Relaxed structures from a DFT study of these cases:
- MoOF4 adsorbed on bare Cu(111)
- the reaction MoOF4 → MoOF3* + F* on bare Cu(111)

They can include metastable forms and reference structures, such as a clean host or a free molecule. Learned potentials proposed many of the starting structures, and made any amorphous part.

A slab (Cu64F4MoO), relaxed in r2SCAN+rVV10 with the first 32 atoms held:
70
Lattice="10.07 0 0 -5.035 8.7209 0 0 0 25" pbc="T T F"
Cu 0 1.454 6
Cu 2.518 1.454 6
Cu 5.035 1.454 6
Cu 7.552 1.454 6
Cu -1.259 3.634 6
Cu 1.259 3.634 6
Cu 3.776 3.634 6
Cu 6.294 3.634 6
Cu -2.518 5.814 6
Cu 0 5.814 6
Cu 2.518 5.814 6
Cu 5.035 5.814 6
Cu -3.776 7.994 6
Cu -1.259 7.994 6
Cu 1.259 7.994 6
Cu 3.776 7.994 6
Cu 1.259 0.727 8.056
Cu 3.776 0.727 8.056
Cu 6.294 0.727 8.056
Cu 8.811 0.727 8.056
Cu 0 2.907 8.056
Cu 2.518 2.907 8.056
Cu 5.035 2.907 8.056
Cu 7.552 2.907 8.056
Cu -1.259 5.087 8.056
Cu 1.259 5.087 8.056
Cu 3.776 5.087 8.056
Cu 6.294 5.087 8.056
Cu -2.518 7.267 8.056
Cu 0 7.267 8.056
Cu 2.518 7.267 8.056
Cu 5.035 7.267 8.056
Cu 2.504 0 10.085
Cu 5.028 0.002 10.093
Cu 7.55 0.007 10.091
Cu 10.059 -0.001 10.086
Cu -1.264 2.197 10.117
Cu 1.252 2.18 10.091
Cu 3.768 2.185 10.093
Cu 6.288 2.185 10.096
Cu -2.512 4.359 10.117
Cu -0.008 4.364 10.132
Cu 2.511 4.372 10.117
Cu 5.033 4.366 10.09
Cu -1.269 6.546 10.091
Cu 1.259 6.541 10.117
Cu 3.757 6.537 10.118
Cu 6.281 6.542 10.087
Cu -0.012 1.429 12.113
Cu 2.523 1.436 12.111
Cu 5.031 1.461 12.133
Cu 7.541 1.458 12.13
Cu 1.271 3.603 12.114
Cu 3.799 3.628 12.114
Cu 6.283 3.636 12.131
Cu -2.554 5.83 12.114
Cu 5.03 5.816 12.128
Cu -0.031 5.853 12.114
Cu -3.791 7.995 12.125
Cu -1.28 8.021 12.111
Cu 1.256 8.031 12.113
Cu 3.768 8.003 12.127
Cu -1.27 3.637 12.211
Cu 2.51 5.819 12.209
F 1.526 3.165 14.357
F -0.972 3.804 14.436
F 2.216 5.651 14.425
F -0.284 6.29 14.36
Mo 0.623 4.728 15.012
O 0.628 4.729 16.662

A slab (Cu64F4MoO), relaxed in r2SCAN+rVV10 with the first 32 atoms held:
70
Lattice="10.07 0 0 -5.035 8.7209 0 0 0 25" pbc="T T F"
Cu 0 1.454 6
Cu 2.518 1.454 6
Cu 5.035 1.454 6
Cu 7.552 1.454 6
Cu -1.259 3.634 6
Cu 1.259 3.634 6
Cu 3.776 3.634 6
Cu 6.294 3.634 6
Cu -2.518 5.814 6
Cu 0 5.814 6
Cu 2.518 5.814 6
Cu 5.035 5.814 6
Cu -3.776 7.994 6
Cu -1.259 7.994 6
Cu 1.259 7.994 6
Cu 3.776 7.994 6
Cu 1.259 0.727 8.056
Cu 3.776 0.727 8.056
Cu 6.294 0.727 8.056
Cu 8.811 0.727 8.056
Cu 0 2.907 8.056
Cu 2.518 2.907 8.056
Cu 5.035 2.907 8.056
Cu 7.552 2.907 8.056
Cu -1.259 5.087 8.056
Cu 1.259 5.087 8.056
Cu 3.776 5.087 8.056
Cu 6.294 5.087 8.056
Cu -2.518 7.267 8.056
Cu 0 7.267 8.056
Cu 2.518 7.267 8.056
Cu 5.035 7.267 8.056
Cu 2.517 0 10.118
Cu 7.544 0.005 10.093
Cu 10.065 0.005 10.093
Cu -1.266 2.192 10.085
Cu 1.249 2.186 10.092
Cu 3.769 2.185 10.133
Cu 6.291 2.186 10.091
Cu -2.523 4.37 10.087
Cu -0.008 4.37 10.087
Cu 2.522 4.357 10.117
Cu 5.018 4.356 10.117
Cu 1.253 6.539 10.09
Cu 3.769 6.543 10.096
Cu 6.286 6.54 10.091
Cu -1.266 6.558 10.118
Cu -0.013 8.72 10.116
Cu -0.035 1.458 12.111
Cu 2.467 1.46 12.117
Cu 5.067 1.458 12.111
Cu 7.569 1.458 12.112
Cu -1.267 3.646 12.125
Cu 1.227 3.658 12.114
Cu 6.309 3.656 12.113
Cu -2.529 5.817 12.127
Cu -0.005 5.817 12.128
Cu 2.51 5.822 12.131
Cu 5.025 5.822 12.13
Cu -3.81 7.978 12.113
Cu 1.275 7.978 12.114
Cu 3.767 7.994 12.133
Cu 3.768 3.642 12.211
Cu -1.267 7.998 12.208
F 1.969 1.468 14.349
F 5.581 1.463 14.369
F 3.776 3.308 14.437
F -1.263 8.344 14.426
Mo 3.773 1.464 15.012
O 3.764 1.458 16.661

A slab (Cu64F4MoO), relaxed in r2SCAN+rVV10 with the first 32 atoms held:
70
Lattice="10.07 0 0 -5.035 8.7209 0 0 0 25" pbc="T T F"
Cu 0 1.454 6
Cu 2.518 1.454 6
Cu 5.035 1.454 6
Cu 7.552 1.454 6
Cu -1.259 3.634 6
Cu 1.259 3.634 6
Cu 3.776 3.634 6
Cu 6.294 3.634 6
Cu -2.518 5.814 6
Cu 0 5.814 6
Cu 2.518 5.814 6
Cu 5.035 5.814 6
Cu -3.776 7.994 6
Cu -1.259 7.994 6
Cu 1.259 7.994 6
Cu 3.776 7.994 6
Cu 1.259 0.727 8.056
Cu 3.776 0.727 8.056
Cu 6.294 0.727 8.056
Cu 8.811 0.727 8.056
Cu 0 2.907 8.056
Cu 2.518 2.907 8.056
Cu 5.035 2.907 8.056
Cu 7.552 2.907 8.056
Cu -1.259 5.087 8.056
Cu 1.259 5.087 8.056
Cu 3.776 5.087 8.056
Cu 6.294 5.087 8.056
Cu -2.518 7.267 8.056
Cu 0 7.267 8.056
Cu 2.518 7.267 8.056
Cu 5.035 7.267 8.056
Cu 0.003 0.007 10.135
Cu 2.501 0.007 10.135
Cu 5.029 0.005 10.091
Cu 7.544 0.005 10.091
Cu 1.251 2.179 10.125
Cu 3.763 2.18 10.106
Cu 6.287 2.185 10.09
Cu 8.81 2.18 10.106
Cu -0.009 4.365 10.092
Cu 2.512 4.365 10.092
Cu 5.031 4.363 10.087
Cu 7.543 4.363 10.088
Cu -1.267 6.544 10.091
Cu 1.252 6.545 10.097
Cu 3.77 6.544 10.091
Cu -3.783 6.552 10.109
Cu 5.041 1.457 12.123
Cu 7.528 1.457 12.123
Cu 6.285 3.636 12.126
Cu -1.275 3.653 12.121
Cu 1.25 3.671 12.114
Cu 3.775 3.653 12.12
Cu -2.513 5.799 12.117
Cu -0.006 5.822 12.135
Cu 2.506 5.822 12.134
Cu 5.013 5.8 12.116
Cu -1.242 7.987 12.112
Cu 1.25 7.998 12.135
Cu 3.741 7.987 12.112
Cu -0.029 1.478 12.17
Cu 2.528 1.477 12.169
Cu -3.785 7.962 12.198
F -0.032 1.547 14.391
F 2.53 1.553 14.396
O -3.785 7.747 14.381
Mo 1.251 0.441 15.302
F -0.031 0.297 16.632
F 2.535 0.285 16.629

A slab (Cu64F4MoO), relaxed in r2SCAN+rVV10 with the first 32 atoms held:
70
Lattice="10.07 0 0 -5.035 8.7209 0 0 0 25" pbc="T T F"
Cu 0 1.454 6
Cu 2.518 1.454 6
Cu 5.035 1.454 6
Cu 7.552 1.454 6
Cu -1.259 3.634 6
Cu 1.259 3.634 6
Cu 3.776 3.634 6
Cu 6.294 3.634 6
Cu -2.518 5.814 6
Cu 0 5.814 6
Cu 2.518 5.814 6
Cu 5.035 5.814 6
Cu -3.776 7.994 6
Cu -1.259 7.994 6
Cu 1.259 7.994 6
Cu 3.776 7.994 6
Cu 1.259 0.727 8.056
Cu 3.776 0.727 8.056
Cu 6.294 0.727 8.056
Cu 8.811 0.727 8.056
Cu 0 2.907 8.056
Cu 2.518 2.907 8.056
Cu 5.035 2.907 8.056
Cu 7.552 2.907 8.056
Cu -1.259 5.087 8.056
Cu 1.259 5.087 8.056
Cu 3.776 5.087 8.056
Cu 6.294 5.087 8.056
Cu -2.518 7.267 8.056
Cu 0 7.267 8.056
Cu 2.518 7.267 8.056
Cu 5.035 7.267 8.056
Cu 2.506 0.003 10.089
Cu 5.028 0.004 10.096
Cu 7.549 0.002 10.089
Cu 10.063 0.002 10.089
Cu -1.265 2.192 10.107
Cu 1.251 2.192 10.107
Cu 3.769 2.185 10.096
Cu 6.287 2.185 10.096
Cu -2.517 4.36 10.109
Cu 2.503 4.36 10.109
Cu 5.028 4.367 10.091
Cu -1.258 6.541 10.111
Cu 1.244 6.541 10.111
Cu 3.771 6.545 10.088
Cu 6.285 6.545 10.088
Cu -0.007 4.369 10.155
Cu -0.008 1.431 12.112
Cu 2.519 1.444 12.123
Cu 7.534 1.444 12.121
Cu 5.026 1.461 12.135
Cu 3.784 3.638 12.125
Cu 6.269 3.638 12.125
Cu -2.549 5.828 12.11
Cu 2.53 5.828 12.109
Cu 5.026 5.821 12.132
Cu -3.787 7.996 12.13
Cu -1.279 8.021 12.12
Cu 1.26 8.02 12.12
Cu 3.77 7.996 12.129
Cu -1.292 3.619 12.172
Cu 1.274 3.619 12.172
Cu -0.01 5.861 12.197
F -1.287 3.536 14.397
F 1.272 3.543 14.395
O -0.015 6.055 14.389
Mo -0.01 4.644 15.313
F -1.293 4.786 16.642
F 1.274 4.789 16.641

A slab (Cu64F4MoO), relaxed in r2SCAN+rVV10 with the first 32 atoms held:
70
Lattice="10.07 0 0 -5.035 8.7209 0 0 0 25" pbc="T T F"
Cu 0 1.454 6
Cu 2.518 1.454 6
Cu 5.035 1.454 6
Cu 7.552 1.454 6
Cu -1.259 3.634 6
Cu 1.259 3.634 6
Cu 3.776 3.634 6
Cu 6.294 3.634 6
Cu -2.518 5.814 6
Cu 0 5.814 6
Cu 2.518 5.814 6
Cu 5.035 5.814 6
Cu -3.776 7.994 6
Cu -1.259 7.994 6
Cu 1.259 7.994 6
Cu 3.776 7.994 6
Cu 1.259 0.727 8.056
Cu 3.776 0.727 8.056
Cu 6.294 0.727 8.056
Cu 8.811 0.727 8.056
Cu 0 2.907 8.056
Cu 2.518 2.907 8.056
Cu 5.035 2.907 8.056
Cu 7.552 2.907 8.056
Cu -1.259 5.087 8.056
Cu 1.259 5.087 8.056
Cu 3.776 5.087 8.056
Cu 6.294 5.087 8.056
Cu -2.518 7.267 8.056
Cu 0 7.267 8.056
Cu 2.518 7.267 8.056
Cu 5.035 7.267 8.056
Cu 2.504 0 10.117
Cu 5.032 0.006 10.092
Cu 7.552 0.002 10.087
Cu 1.248 2.187 10.09
Cu 3.769 2.182 10.094
Cu 6.294 2.18 10.085
Cu 8.809 2.179 10.087
Cu -0.008 4.377 10.116
Cu 2.509 4.365 10.096
Cu 5.03 4.365 10.093
Cu 7.546 4.36 10.091
Cu -1.264 6.544 10.132
Cu 1.24 6.539 10.116
Cu 3.765 6.546 10.091
Cu 6.286 6.552 10.117
Cu -5.03 8.718 10.118
Cu -0.008 1.462 12.129
Cu 2.502 1.49 12.114
Cu 5.039 1.481 12.111
Cu 7.551 1.455 12.125
Cu -1.263 3.61 12.114
Cu 1.253 3.638 12.131
Cu 3.763 3.641 12.133
Cu 6.272 3.617 12.111
Cu -2.546 5.783 12.113
Cu 2.511 5.816 12.131
Cu 4.996 5.808 12.114
Cu -1.246 8.034 12.115
Cu 1.278 8.01 12.113
Cu 3.764 7.997 12.128
Cu -0.006 5.817 12.211
Cu -3.786 7.999 12.208
F -2.796 5.337 14.367
F -0.298 5.983 14.438
F -3.491 7.821 14.428
F -0.994 8.466 14.356
Mo -1.895 6.903 15.015
O -1.898 6.91 16.664

A slab (Cu64F4MoO), relaxed in r2SCAN+rVV10 with the first 32 atoms held:
70
Lattice="10.07 0 0 -5.035 8.7209 0 0 0 25" pbc="T T F"
Cu 0 1.454 6
Cu 2.518 1.454 6
Cu 5.035 1.454 6
Cu 7.552 1.454 6
Cu -1.259 3.634 6
Cu 1.259 3.634 6
Cu 3.776 3.634 6
Cu 6.294 3.634 6
Cu -2.518 5.814 6
Cu 0 5.814 6
Cu 2.518 5.814 6
Cu 5.035 5.814 6
Cu -3.776 7.994 6
Cu -1.259 7.994 6
Cu 1.259 7.994 6
Cu 3.776 7.994 6
Cu 1.259 0.727 8.056
Cu 3.776 0.727 8.056
Cu 6.294 0.727 8.056
Cu 8.811 0.727 8.056
Cu 0 2.907 8.056
Cu 2.518 2.907 8.056
Cu 5.035 2.907 8.056
Cu 7.552 2.907 8.056
Cu -1.259 5.087 8.056
Cu 1.259 5.087 8.056
Cu 3.776 5.087 8.056
Cu 6.294 5.087 8.056
Cu -2.518 7.267 8.056
Cu 0 7.267 8.056
Cu 2.518 7.267 8.056
Cu 5.035 7.267 8.056
Cu 2.511 0.014 10.111
Cu 5.029 0.014 10.108
Cu 7.545 0.005 10.096
Cu 10.064 0.005 10.095
Cu 1.26 2.18 10.111
Cu 6.28 2.182 10.107
Cu 8.804 2.189 10.088
Cu -2.521 4.366 10.088
Cu -0.007 4.366 10.087
Cu 2.519 4.361 10.108
Cu 5.023 4.36 10.108
Cu -1.264 6.545 10.087
Cu 1.25 6.544 10.09
Cu 3.77 6.544 10.097
Cu 6.291 6.543 10.088
Cu 3.766 2.183 10.155
Cu -0.033 1.458 12.119
Cu 7.562 1.459 12.123
Cu -1.263 3.643 12.129
Cu 1.232 3.655 12.11
Cu 6.312 3.654 12.111
Cu -2.52 5.82 12.128
Cu -0.01 5.819 12.127
Cu 2.502 5.835 12.126
Cu 5.035 5.835 12.124
Cu -3.798 7.98 12.117
Cu -1.263 7.977 12.109
Cu 1.26 7.986 12.126
Cu 3.766 7.999 12.133
Cu 2.473 1.439 12.196
Cu 5.056 1.45 12.173
Cu 3.774 3.67 12.172
O 2.283 1.333 14.383
F 5.107 1.479 14.395
F 3.833 3.697 14.398
Mo 3.508 2.036 15.308
F 4.02 0.851 16.637
F 2.741 3.072 16.638

A slab (Cu64F4MoO, net moment 1 μB), relaxed in r2SCAN+rVV10 with the first 32 atoms held:
70
Lattice="10.07 0 0 -5.035 8.7209 0 0 0 25" pbc="T T F"
Cu 0 1.454 6
Cu 2.518 1.454 6
Cu 5.035 1.454 6
Cu 7.552 1.454 6
Cu -1.259 3.634 6
Cu 1.259 3.634 6
Cu 3.776 3.634 6
Cu 6.294 3.634 6
Cu -2.518 5.814 6
Cu 0 5.814 6
Cu 2.518 5.814 6
Cu 5.035 5.814 6
Cu -3.776 7.994 6
Cu -1.259 7.994 6
Cu 1.259 7.994 6
Cu 3.776 7.994 6
Cu 1.259 0.727 8.056
Cu 3.776 0.727 8.056
Cu 6.294 0.727 8.056
Cu 8.811 0.727 8.056
Cu 0 2.907 8.056
Cu 2.518 2.907 8.056
Cu 5.035 2.907 8.056
Cu 7.552 2.907 8.056
Cu -1.259 5.087 8.056
Cu 1.259 5.087 8.056
Cu 3.776 5.087 8.056
Cu 6.294 5.087 8.056
Cu -2.518 7.267 8.056
Cu 0 7.267 8.056
Cu 2.518 7.267 8.056
Cu 5.035 7.267 8.056
Cu 2.504 -0.001 10.084
Cu 5.028 0.002 10.092
Cu 7.55 0.007 10.09
Cu 10.059 -0.001 10.085
Cu -1.263 2.199 10.118
Cu 1.252 2.181 10.091
Cu 3.768 2.185 10.092
Cu 6.289 2.185 10.095
Cu -2.511 4.359 10.118
Cu -0.006 4.364 10.138
Cu 2.511 4.372 10.119
Cu 5.033 4.366 10.089
Cu -1.268 6.546 10.092
Cu 1.259 6.54 10.12
Cu 3.756 6.536 10.12
Cu 6.281 6.543 10.086
Cu -0.012 1.426 12.11
Cu 2.525 1.434 12.11
Cu 5.032 1.461 12.132
Cu 7.54 1.458 12.129
Cu 1.273 3.599 12.118
Cu 3.803 3.627 12.111
Cu 6.283 3.636 12.13
Cu -2.556 5.831 12.111
Cu 5.031 5.817 12.127
Cu -0.033 5.858 12.118
Cu -3.791 7.995 12.125
Cu -1.28 8.024 12.11
Cu 1.257 8.034 12.11
Cu 3.769 8.004 12.126
Cu -1.272 3.637 12.218
Cu 2.513 5.821 12.213
F 1.525 3.164 14.307
F -0.29 6.29 14.312
F -0.983 3.798 14.4
F 2.218 5.656 14.384
Mo 0.62 4.728 15.008
O 0.626 4.731 16.657

A slab (Cu64F4MoO, net moment 0.9 μB), relaxed in r2SCAN+rVV10 with the first 32 atoms held:
70
Lattice="10.07 0 0 -5.035 8.7209 0 0 0 25" pbc="T T F"
Cu 0 1.454 6
Cu 2.518 1.454 6
Cu 5.035 1.454 6
Cu 7.552 1.454 6
Cu -1.259 3.634 6
Cu 1.259 3.634 6
Cu 3.776 3.634 6
Cu 6.294 3.634 6
Cu -2.518 5.814 6
Cu 0 5.814 6
Cu 2.518 5.814 6
Cu 5.035 5.814 6
Cu -3.776 7.994 6
Cu -1.259 7.994 6
Cu 1.259 7.994 6
Cu 3.776 7.994 6
Cu 1.259 0.727 8.056
Cu 3.776 0.727 8.056
Cu 6.294 0.727 8.056
Cu 8.811 0.727 8.056
Cu 0 2.907 8.056
Cu 2.518 2.907 8.056
Cu 5.035 2.907 8.056
Cu 7.552 2.907 8.056
Cu -1.259 5.087 8.056
Cu 1.259 5.087 8.056
Cu 3.776 5.087 8.056
Cu 6.294 5.087 8.056
Cu -2.518 7.267 8.056
Cu 0 7.267 8.056
Cu 2.518 7.267 8.056
Cu 5.035 7.267 8.056
Cu 2.51 0.004 10.101
Cu 5.03 0.002 10.084
Cu 7.565 0.003 10.141
Cu 1.241 2.173 10.109
Cu 3.778 2.187 10.081
Cu 6.304 2.175 10.108
Cu 8.804 2.18 10.11
Cu -2.52 4.368 10.135
Cu -0.017 4.356 10.11
Cu 2.519 4.365 10.087
Cu 5.031 4.358 10.061
Cu -1.281 6.538 10.126
Cu 1.255 6.543 10.091
Cu -3.765 6.553 10.105
Cu 3.765 6.557 10.078
Cu 5.025 8.72 10.146
Cu 5.002 5.779 12.043
Cu 2.544 1.497 12.107
Cu 5.015 1.456 12.125
Cu 3.77 3.644 12.135
Cu 6.24 3.626 12.111
Cu 1.283 3.659 12.115
Cu -0.001 5.826 12.127
Cu 2.489 5.797 12.12
Cu -1.233 8.011 12.117
Cu 1.229 7.987 12.121
Cu 7.492 1.438 12.178
Cu 0.037 1.476 12.16
Cu -1.254 3.679 12.168
Cu -2.528 5.811 12.225
Cu 3.742 7.951 12.21
Cu -3.733 8.052 12.16
F 8.805 2.159 13.57
O -3.715 8.115 14.193
F -2.97 5.514 14.329
Mo 5.474 6.644 14.34
F 3.71 7.548 14.307
F 4.861 5.641 15.774
